Crystal record: Ti3F6Br5Cl (C2)

Ti3F6Br5Cl was derived from TiF2Cl2 (P2/m; itself a randomly generated crystal) by replacing 83.3% of the Cl by Br in an ordered pattern.

How was it computed?
The geometry is from PBE+D3(BJ) (our DFT code, 420 eV cutoff) under symmetry constraints. Values from the machine-learned potential PET-MAD-S 1.6+D3(BJ) follow a separate relaxation.

Computing times, on virtual CPUs of a shared Intel Xeon (Granite Rapids) server
Method | k-points | One run
PBE+D3(BJ) (our DFT code) | 5×3×3 | 2.7 min on 1 CPU
r2SCAN+D3(BJ)-ATM (our DFT code) | 5×3×3 | 1.7 min on 1 CPU
PET-MAD-S 1.6+D3(BJ) | n/a | under 1 s on 1 CPU
One run is the wall time to compute the 15-atom cell from scratch, at fixed geometry with those k-points, plus any analysis of its bands, orbitals and charges, which differs between methods.

A machine-learned potential finds that this structure, once disturbed, distorts and gains at least 10 meV per atom. The formation energy's elemental references include the Br2 molecule.

Where are the atoms?
The crystal is monoclinic (C2). Its primitive cell in fractional coordinates:
a, b, c = 5.521, 8.727, 9.12 Å; α, β, γ = 118.58°, 98.68°, 71.62°
F 0.6667 0.1655 0.4977
F 0.9994 0.4994 0.4993
F 0.3339 0.8332 0.4993
F 0.1667 0.1662 0.4991
F 0.4994 0.4998 0.4985
F 0.834 0.8321 0.4985
Br 0.9963 0.1502 0.7987
Br 0.337 0.4818 0.7987
Br 0.6667 0.8157 0.7981
Br 0.3324 0.1834 0.1991
Br 0.001 0.849 0.1991
Cl 0.6667 0.5257 0.2181
Ti 0.9999 0.9995 0.4988
Ti 0.3334 0.3326 0.4988
Ti 0.6667 0.6658 0.4983

What does the calculation predict?
Band gap (eV): PBE+D3(BJ) gives 0.64
Formation energy (eV/atom): PBE+D3(BJ) gives −2.346, PET-MAD-S 1.6+D3(BJ) gives −2.593
Volume per atom (Å³): PBE+D3(BJ) gives 24.41, PET-MAD-S 1.6+D3(BJ) gives 24.11

In PBE+D3(BJ) the gap is indirect; the valence edge is mainly Br p; the conduction edge is mainly Ti d. Local-orbital optB88-vdW in the program CP2K has no result, as it failed a test of convergence.

What is known of its stability?
At 0 K, PBE+D3(BJ) finds almost no stiffness against one strain.